Li2CaSe2 (P-3m1)

Li2CaSe2 was modelled from Li2SrSe2 (P-3m1; itself a constructed crystal) by replacing Sr by Ca.

Structure relaxed by r2SCAN in the program VASP. Also run on that structure: the hybrid HSE06 (VASP).

Computing times, on virtual CPUs of a shared Intel Xeon server
Method | k-points | One run
r2SCAN (VASP) | 6×6×3 | 46 s on 1 CPU
r2SCAN+rVV10 (VASP) | 6×6×3 | 1.8 min on 1 CPU
TASK (VASP) | 6×6×3 | 4 min on 1 CPU
HSE06 (VASP) | 4×4×2 | 1.7 min on 1 CPU
DD-PBE0 (VASP) | 4×4×2 | 86 s on 1 CPU
One run is the wall time to compute the 5-atom cell from scratch, at fixed geometry with those k-points, plus any analysis of its bands, orbitals and charges, which differs between methods. One run of DD-PBE0 (VASP) leaves out the run for its permittivity.

A mobility here is the drift mobility that phonons alone allow, with no impurities, defects or alloy disorder; a Hall mobility can be 0.6 to 2 times that. It is from the Boltzmann equation at the r2SCAN geometry, with bands fitted to a separate HSE06 run and spin–orbit coupling added. The phonons and couplings are PBEsol's, as the program for them takes no meta-GGA. The phonons are adjusted to match the speeds of sound and zone-centre vibrations of r2SCAN (VASP), and PBEsol's permittivity is lowered by a rule tuned to measured ones. In tests with r2SCAN the mobility was 0.7 to 1.2 times the highest measured one for the purest crystals (Si, Ge, GaAs and InP). Across 33 crystals this ratio was typically 1.3, as it was with PBEsol, and between 0.8 and 5 in four cases out of five. A change of under about 10% can be numerical.

data_Li2CaSe2
_symmetry_space_group_name_H-M 'P-3m1'
_symmetry_Int_Tables_number 164
_cell_length_a 4.204
_cell_length_b 4.204
_cell_length_c 6.911
_cell_angle_alpha 90
_cell_angle_beta 90
_cell_angle_gamma 120
loop_
_atom_site_label
_atom_site_fract_x
_atom_site_fract_y
_atom_site_fract_z
Li1 0.3333 0.6667 0.3754
Se1 0.6667 0.3333 0.2495
Ca1 0 0 0

At 0 K, r2SCAN finds no imaginary vibration at the zone centre.

Property | Method and value
Band gap (eV) | r2SCAN gives 3.43, HSE06 gives 3.94
Formation energy (eV/atom) | r2SCAN gives −1.799
Volume per atom (Å³) | r2SCAN gives 21.15
Electron mobility at 300 K (mean over directions), in cm²/(V s) | r2SCAN gives 27.3

In r2SCAN the gap is indirect; the valence edge is mainly Se p; the conduction edge is mainly Ca d.